Relaxed surfaces of Rb2LiAlAs2 (Ibam)

Miller indices refer to the conventional cell with roughly a = 6.4 Å, b = 15.2 Å, c = 6.3 Å. A slab's termination, or an adsorbate's site, needn't be the most stable one. Unless it was free, the lattice is the bulk crystal's, which may come from another functional.

A (010) slab (4 Al, 8 As, 4 Li and 8 Rb atoms), relaxed in r2SCAN+rVV10:
24
Lattice="6.3261 0 0 0 6.392 0 0 0 29.165" pbc="T T F"
Rb 3.163 1.489 7.93
Rb 0 4.903 7.93
As 0 1.765 9.33
As 3.163 4.627 9.33
Li 1.582 0 10.669
Li 4.745 0 10.669
Al 1.582 3.196 10.675
Al 4.745 3.196 10.675
As 3.163 1.775 12.025
As 0 4.617 12.025
Rb 0 1.446 13.404
Rb 3.163 4.946 13.404
Rb 3.163 1.75 15.761
Rb 0 4.642 15.761
As 0 1.421 17.14
As 3.163 4.971 17.14
Al 1.582 0 18.49
Al 4.745 0 18.49
Li 1.582 3.196 18.496
Li 4.745 3.196 18.496
As 3.163 1.431 19.835
As 0 4.961 19.835
Rb 0 1.707 21.235
Rb 3.163 4.685 21.235

A (010) slab (6 Al, 12 As, 6 Li and 12 Rb atoms), relaxed in r2SCAN+rVV10 with the first 12 atoms held:
36
Lattice="6.3261 0 0 0 6.392 0 0 0 36.9742" pbc="T T F"
Rb 3.163 1.748 15.759
Rb 0 4.644 15.759
As 0 1.42 17.136
As 3.163 4.972 17.136
Al 1.582 0 18.487
Al 4.745 0 18.487
Li 1.582 3.196 18.487
Li 4.745 3.196 18.487
As 3.163 1.42 19.838
As 0 4.972 19.838
Rb 0 1.748 21.215
Rb 3.163 4.644 21.215
Rb 3.163 1.489 7.93
Rb 0 4.903 7.93
As 0 1.765 9.33
As 3.163 4.627 9.33
Li 1.582 0 10.669
Li 4.745 0 10.669
Al 1.582 3.196 10.675
Al 4.745 3.196 10.675
As 3.163 1.775 12.025
As 0 4.617 12.025
Rb 0 1.446 13.404
Rb 3.163 4.946 13.404
Rb 3.163 1.446 23.571
Rb 0 4.946 23.571
As 0 1.775 24.949
As 3.163 4.617 24.949
Li 1.582 0 26.305
Li 4.745 0 26.305
Al 1.582 3.196 26.299
Al 4.745 3.196 26.299
As 3.163 1.765 27.644
As 0 4.627 27.644
Rb 0 1.489 29.045
Rb 3.163 4.903 29.045
